Relaxed crystal structures

RbLa2Br5 (I4/mcm), relaxed in r2SCAN+rVV10:
{"group": "I4/mcm", "cell": {"a": 8.239, "c": 14.716}, "sites": [["La", "8h", 0.1473, 0.6473, 0], ["Rb", "4a", 0, 0, 0.25], ["Br", "4c", 0, 0, 0], ["Br", "16l", 0.1501, 0.6501, 0.3618]]}

KLa2Cl5 (I4/mcm), relaxed in r2SCAN:
{"group": "I4/mcm", "cell": {"a": 7.871, "c": 14.19}, "sites": [["La", "8h", 0.1501, 0.6501, 0], ["K", "4a", 0, 0, 0.25], ["Cl", "4c", 0, 0, 0], ["Cl", "16l", 0.1503, 0.6503, 0.3628]]}

RbLa2I5 (I4/mcm), relaxed in r2SCAN+rVV10:
{"group": "I4/mcm", "cell": {"a": 8.805, "c": 15.667}, "sites": [["La", "8h", 0.1434, 0.6434, 0], ["Rb", "4a", 0, 0, 0.25], ["I", "4c", 0, 0, 0], ["I", "16l", 0.1518, 0.6518, 0.3611]]}

KLa2I5 (I4/mcm), relaxed in r2SCAN+rVV10:
{"group": "I4/mcm", "cell": {"a": 8.762, "c": 15.492}, "sites": [["La", "8h", 0.1434, 0.6434, 0], ["K", "4a", 0, 0, 0.25], ["I", "4c", 0, 0, 0], ["I", "16l", 0.1528, 0.6528, 0.3587]]}

CsLa2I5 (I4/mcm), relaxed in r2SCAN+rVV10:
{"group": "I4/mcm", "cell": {"a": 8.86, "c": 16.066}, "sites": [["La", "8h", 0.1433, 0.6433, 0], ["Cs", "4a", 0, 0, 0.25], ["I", "4c", 0, 0, 0], ["I", "16l", 0.1505, 0.6505, 0.3657]]}

CsLa2Br5 (I4/mcm), relaxed in r2SCAN+rVV10:
{"group": "I4/mcm", "cell": {"a": 8.287, "c": 15.321}, "sites": [["La", "8h", 0.1473, 0.6473, 0], ["Cs", "4a", 0, 0, 0.25], ["Br", "4c", 0, 0, 0], ["Br", "16l", 0.1488, 0.6488, 0.3685]]}

CsLa2I4Br (I4/mcm), no spin, relaxed in r2SCAN+rVV10:
{"group": "I4/mcm", "cell": {"a": 8.612, "c": 16.454}, "sites": [["La", "8h", 0.1469, 0.6469, 0], ["Cs", "4a", 0, 0, 0.25], ["Br", "4c", 0, 0, 0], ["I", "16l", 0.1523, 0.6523, 0.3666]]}

CsLa2Br4Cl (I4/mcm), relaxed in r2SCAN+rVV10:
{"group": "I4/mcm", "cell": {"a": 8.074, "c": 15.785}, "sites": [["La", "8h", 0.1506, 0.6506, 0], ["Cs", "4a", 0, 0, 0.25], ["Cl", "4c", 0, 0, 0], ["Br", "16l", 0.1503, 0.6503, 0.3691]]}

BaTh2SeS4 (I4/mcm), relaxed in r2SCAN:
{"group": "I4/mcm", "cell": {"a": 7.913, "c": 13.653}, "sites": [["Th", "8h", 0.1597, 0.6597, 0], ["Ba", "4a", 0, 0, 0.25], ["Se", "4c", 0, 0, 0], ["S", "16l", 0.1477, 0.6477, 0.3717]]}

CsLa2I5 (P4/mbm), relaxed in r2SCAN+rVV10:
{"group": "P4/mbm", "cell": {"a": 8.786, "c": 8.553}, "sites": [["La", "4g", 0.1438, 0.6438, 0], ["Cs", "2b", 0, 0, 0.5], ["I", "2a", 0, 0, 0], ["I", "8k", 0.3484, 0.8484, 0.2548]]}

CsLa2I5 (C2/m), relaxed in r2SCAN+rVV10:
{"group": "C2/m", "cell": {"a": 18.217, "b": 4.078, "c": 9.151, "beta": 101.84}, "sites": [["La", "4i", 0.6452, 0, 0.0871], ["Cs", "2d", 0, 0.5, 0.5], ["I", "2a", 0, 0, 0], ["I", "4i", 0.1723, 0, 0.8159], ["I", "4i", 0.1561, 0, 0.3673]]}
